Relaxed structures: Fm-3m Rh(111) on Fm-3m Au(111)

9 cells of Rh(111) on 7 of Au(111), with [01-1] along [2-31]; the film is strained by −4.4% and −4.4% in the plane and +2.7% along its normal. The learned potential PET-MAD placed the film on the substrate, for up to three pairs of terminations. DFT then relaxed up to 6 Å on each side of the interface, with the rest of the substrate held and the rest of the film rigid, and the same atoms of each slab alone.

The strained slab of Fm-3m Rh(111) alone (Rh54), relaxed in r2SCAN+rVV10:
54
Lattice="-1.4537 7.5535 0 -5.8147 -5.0357 0 0 0 25.6" pbc="T T F"
Rh -5.818 -3.461 7.241
Rh -3.879 -1.782 7.241
Rh -6.302 -0.943 7.241
Rh -1.941 -0.103 7.241
Rh -4.364 0.736 7.241
Rh -6.787 1.575 7.241
Rh -2.426 2.414 7.241
Rh -4.848 3.254 7.241
Rh -2.91 4.932 7.241
Rh -4.365 -3.184 9.455
Rh -2.427 -1.505 9.455
Rh -4.85 -0.666 9.455
Rh -0.489 0.174 9.455
Rh -2.912 1.013 9.455
Rh -5.334 1.852 9.455
Rh -0.973 2.691 9.455
Rh -3.396 3.531 9.455
Rh -1.458 5.209 9.455
Rh -5.336 -2.063 11.675
Rh -3.398 -0.385 11.675
Rh -5.821 0.454 11.675
Rh -1.46 1.294 11.675
Rh -3.883 2.133 11.675
Rh -6.305 2.972 11.675
Rh -1.944 3.812 11.675
Rh -4.367 4.651 11.675
Rh -2.429 6.329 11.675
Rh -5.821 -3.461 13.92
Rh -3.883 -1.782 13.92
Rh -6.306 -0.943 13.92
Rh -1.945 -0.104 13.92
Rh -4.368 0.736 13.92
Rh -6.79 1.575 13.92
Rh -2.429 2.414 13.92
Rh -4.852 3.253 13.92
Rh -2.914 4.932 13.92
Rh -4.364 -3.188 16.14
Rh -2.425 -1.509 16.14
Rh -4.848 -0.67 16.14
Rh -0.487 0.17 16.14
Rh -2.91 1.009 16.14
Rh -5.333 1.848 16.14
Rh -0.972 2.687 16.14
Rh -3.395 3.527 16.14
Rh -1.456 5.205 16.14
Rh -5.335 -2.066 18.359
Rh -3.397 -0.388 18.359
Rh -5.82 0.451 18.359
Rh -1.459 1.291 18.359
Rh -3.882 2.13 18.359
Rh -6.304 2.969 18.359
Rh -1.943 3.808 18.359
Rh -4.366 4.648 18.359
Rh -2.428 6.326 18.359
